Relaxed structures: P63/mmc Tc(10-11) on P63mc AlN(11-20)

4 cells of Tc(10-11) on 2 of AlN(11-20), with [1-210] along [1-100]; the film is strained by −0.1% and −1.7% in the plane and +1.2% along its normal. The learned potential PET-MAD placed the film on the substrate, for up to three pairs of terminations. DFT then relaxed up to 6 Å on each side of the interface, with the rest of the substrate held and the rest of the film rigid, and the same atoms of each slab alone.

The interface (Al48N48Tc48), relaxed in r2SCAN+rVV10:
144
Lattice="0 5.3721 0 -9.9436 0 0 0 0 43.2" pbc="T T F"
N -6.837 0.896 6.69
N -1.865 0.896 6.69
N -9.321 4.478 6.691
N -4.349 4.478 6.691
Al -5.074 0.734 6.861
Al -0.103 0.734 6.861
Al -7.559 4.64 6.858
Al -2.587 4.64 6.858
N -9.352 1.79 8.21
Al -7.456 1.804 8.173
N -4.381 1.79 8.21
Al -2.484 1.804 8.173
N -6.867 3.582 8.208
Al -4.971 3.568 8.172
N -1.895 3.582 8.208
Al 0.001 3.568 8.172
N -6.881 0.905 9.766
Al -4.981 0.891 9.785
N -1.909 0.905 9.766
Al -0.009 0.891 9.785
N -9.366 4.468 9.765
Al -7.466 4.482 9.784
N -4.394 4.468 9.765
Al -2.494 4.482 9.784
N -9.361 1.79 11.318
Al -7.466 1.794 11.32
N -4.389 1.79 11.318
Al -2.494 1.794 11.32
N -6.876 3.582 11.317
Al -4.98 3.579 11.32
N -1.904 3.582 11.317
Al -0.009 3.579 11.32
N -6.878 0.895 12.866
Al -4.98 0.895 12.866
N -1.906 0.895 12.866
Al -0.008 0.895 12.866
N -9.364 4.477 12.866
Al -7.466 4.477 12.866
N -4.392 4.477 12.866
Al -2.494 4.477 12.866
N -9.364 1.791 14.417
Al -7.466 1.791 14.417
N -4.392 1.791 14.417
Al -2.494 1.791 14.417
N -6.878 3.581 14.417
Al -4.98 3.581 14.417
N -1.906 3.581 14.417
Al -0.008 3.581 14.417
N -6.878 0.895 15.968
Al -4.98 0.895 15.968
N -1.906 0.895 15.968
Al -0.008 0.895 15.968
N -9.364 4.477 15.968
Al -7.466 4.477 15.968
N -4.392 4.477 15.968
Al -2.494 4.477 15.968
N -9.364 1.791 17.519
Al -7.466 1.791 17.519
N -4.392 1.791 17.519
Al -2.494 1.791 17.519
N -6.878 3.581 17.519
Al -4.98 3.581 17.519
N -1.906 3.581 17.519
Al -0.008 3.581 17.519
N -6.877 0.899 19.071
Al -4.978 0.889 19.073
N -1.907 0.892 19.071
Al -0.009 0.902 19.076
N -9.364 4.484 19.072
Al -7.467 4.481 19.068
N -4.393 4.468 19.073
Al -2.494 4.472 19.069
N -9.363 1.806 20.625
Al -7.468 1.805 20.619
N -4.389 1.767 20.634
Al -2.491 1.782 20.628
N -6.88 3.592 20.62
Al -4.983 3.557 20.619
N -1.901 3.572 20.613
Al -0.008 3.595 20.628
Al -4.984 0.846 22.185
N -6.868 0.907 22.165
N -1.884 0.859 22.169
Al -0.002 0.93 22.195
N -4.378 4.439 22.166
N -9.354 4.526 22.175
Al -7.468 4.511 22.165
Al -2.501 4.462 22.159
N -9.289 1.906 23.648
N -1.899 3.491 23.623
N -6.813 3.606 23.647
N -4.362 1.696 23.712
Al -2.5 1.706 23.718
Al -7.429 1.831 23.699
Al -4.928 3.517 23.711
Al -0.012 3.652 23.713
Tc -4.394 0.572 25.619
Tc -2.055 3.722 25.632
Tc -7.055 4.291 25.555
Tc -9.433 1.827 25.694
Tc -1.629 0.787 26.06
Tc -6.562 1.453 26.147
Tc -4.556 3.39 26.318
Tc -9.495 4.534 26.28
Tc -3.119 1.952 27.807
Tc -8.02 3.175 27.839
Tc -8.092 0.553 27.906
Tc -3.08 4.708 27.947
Tc -0.841 3.243 28.045
Tc -5.804 4.647 28.073
Tc -0.711 0.552 28.374
Tc -5.675 1.984 28.415
Tc -4.201 0.616 30.027
Tc -9.181 1.931 30.03
Tc -4.178 3.347 29.981
Tc -9.154 4.537 29.975
Tc -6.895 0.59 30.318
Tc -1.924 1.945 30.301
Tc -6.867 3.296 30.288
Tc -1.879 4.611 30.312
Tc -0.388 0.591 32.086
Tc -5.36 1.934 32.086
Tc -0.388 3.277 32.086
Tc -5.36 4.62 32.086
Tc -3.036 0.593 32.426
Tc -8.008 1.936 32.426
Tc -3.036 3.279 32.426
Tc -8.008 4.622 32.426
Tc -6.491 0.594 34.26
Tc -1.519 1.938 34.26
Tc -6.491 3.28 34.26
Tc -1.519 4.623 34.26
Tc -9.165 0.597 34.501
Tc -4.193 1.94 34.501
Tc -9.165 3.283 34.501
Tc -4.193 4.626 34.501
Tc -2.697 0.595 36.285
Tc -7.669 1.938 36.285
Tc -2.697 3.281 36.285
Tc -7.669 4.624 36.285
Tc -5.371 0.586 36.561
Tc -0.399 1.929 36.561
Tc -5.371 3.272 36.561
Tc -0.399 4.615 36.561

The strained slab of P63/mmc Tc(10-11) alone (Tc48), relaxed in r2SCAN+rVV10:
48
Lattice="0 5.3721 0 -9.9436 0 0 0 0 24" pbc="T T F"
Tc -1.668 0.726 6.736
Tc -6.642 2.01 6.735
Tc -1.967 3.356 6.673
Tc -6.931 4.785 6.674
Tc -4.29 0.646 6.931
Tc -9.297 2.108 6.941
Tc -4.504 3.462 6.963
Tc -9.45 4.646 6.96
Tc -7.901 0.697 8.731
Tc -2.922 2.058 8.731
Tc -7.845 3.389 8.755
Tc -2.884 4.721 8.753
Tc -0.612 3.371 8.935
Tc -5.588 4.753 8.936
Tc -0.624 0.716 8.976
Tc -5.589 2.025 8.979
Tc -4.034 0.695 10.839
Tc -9.011 2.053 10.834
Tc -4.029 3.389 10.829
Tc -8.999 4.734 10.828
Tc -6.723 0.709 11.106
Tc -1.751 2.043 11.103
Tc -6.706 3.389 11.099
Tc -1.734 4.735 11.102
Tc -0.227 0.703 12.892
Tc -5.199 2.046 12.892
Tc -0.227 3.388 12.892
Tc -5.199 4.731 12.892
Tc -2.875 0.704 13.232
Tc -7.847 2.047 13.232
Tc -2.875 3.39 13.232
Tc -7.847 4.733 13.232
Tc -6.33 0.706 15.066
Tc -1.358 2.049 15.066
Tc -6.33 3.392 15.066
Tc -1.358 4.735 15.066
Tc -9.004 0.708 15.307
Tc -4.032 2.051 15.307
Tc -9.004 3.394 15.307
Tc -4.032 4.737 15.307
Tc -2.536 0.706 17.091
Tc -7.508 2.049 17.091
Tc -2.536 3.392 17.091
Tc -7.508 4.735 17.091
Tc -5.21 0.697 17.367
Tc -0.238 2.04 17.367
Tc -5.21 3.383 17.367
Tc -0.238 4.726 17.367
